Relaxed crystal structures

Ca(AsF6)2 (P-4m2), relaxed in HSE06+D3:
{"group": "P-4m2", "cell": {"a": 5.34, "c": 7.554}, "sites": [["Ca", "1a", 0, 0, 0], ["As", "2g", 0, 0.5, 0.2498], ["F", "2g", 0, 0.5, 0.0139], ["F", "2g", 0, 0.5, 0.4721], ["F", "8l", 0.2233, 0.2653, 0.2329]]}

CaSb2F12 (P-4m2), relaxed in HSE06+D3:
{"group": "P-4m2", "cell": {"a": 5.671, "c": 7.614}, "sites": [["Ca", "1a", 0, 0, 0], ["Sb", "2g", 0, 0.5, 0.249], ["F", "2g", 0, 0.5, -0.001], ["F", "2g", 0, 0.5, 0.4912], ["F", "8l", 0.2222, 0.2527, 0.2252]]}

Mg(AsF6)2 (P-4m2), relaxed in HSE06+D3:
{"group": "P-4m2", "cell": {"a": 5.491, "c": 6.847}, "sites": [["Mg", "1a", 0, 0, 0], ["As", "2g", 0, 0.5, 0.23], ["F", "2g", 0, 0.5, -0.0223], ["F", "2g", 0, 0.5, 0.4755], ["F", "8l", 0.2132, 0.2651, 0.2145]]}

SrSb2F12 (P-4m2), relaxed in HSE06+D3:
{"group": "P-4m2", "cell": {"a": 5.657, "c": 7.944}, "sites": [["Sr", "1a", 0, 0, 0], ["Sb", "2g", 0, 0.5, 0.2594], ["F", "2g", 0, 0.5, 0.0167], ["F", "2g", 0, 0.5, 0.4916], ["F", "8l", 0.2257, 0.2558, 0.236]]}

Sr(AsF6)2 (P-4m2), relaxed in HSE06+D3:
{"group": "P-4m2", "cell": {"a": 5.457, "c": 7.639}, "sites": [["Sr", "1a", 0, 0, 0], ["As", "2g", 0, 0.5, 0.2599], ["F", "2g", 0, 0.5, 0.0249], ["F", "2g", 0, 0.5, 0.4798], ["F", "8l", 0.22, 0.2718, 0.2437]]}

Ba(AsF6)2 (P-4m2), relaxed in HSE06+D3:
{"group": "P-4m2", "cell": {"a": 5.783, "c": 7.391}, "sites": [["Ba", "1a", 0, 0, 0], ["As", "2g", 0, 0.5, 0.2754], ["F", "2g", 0, 0.5, 0.0331], ["F", "2g", 0, 0.5, 0.503], ["F", "8l", 0.2088, 0.2853, 0.2609]]}

CaSb2F12 (P-1), relaxed in HSE06+D3:
{"group": "P-1", "cell": {"a": 5.239, "b": 5.772, "c": 8.795, "alpha": 106.16, "beta": 90.04, "gamma": 116.97}, "sites": [["Ca", "1a", 0, 0, 0], ["Sb", "2i", 0.2271, 0.483, 0.729], ["F", "2i", 0.1707, 0.7336, 0.2899], ["F", "2i", 0.203, 0.7238, 0.6343], ["F", "2i", 0.2056, 0.7211, 0.9288], ["F", "2i", 0.2676, 0.278, 0.8586], ["F", "2i", 0.2848, 0.2661, 0.5491], ["F", "2i", 0.3625, 0.2871, 0.2073]]}
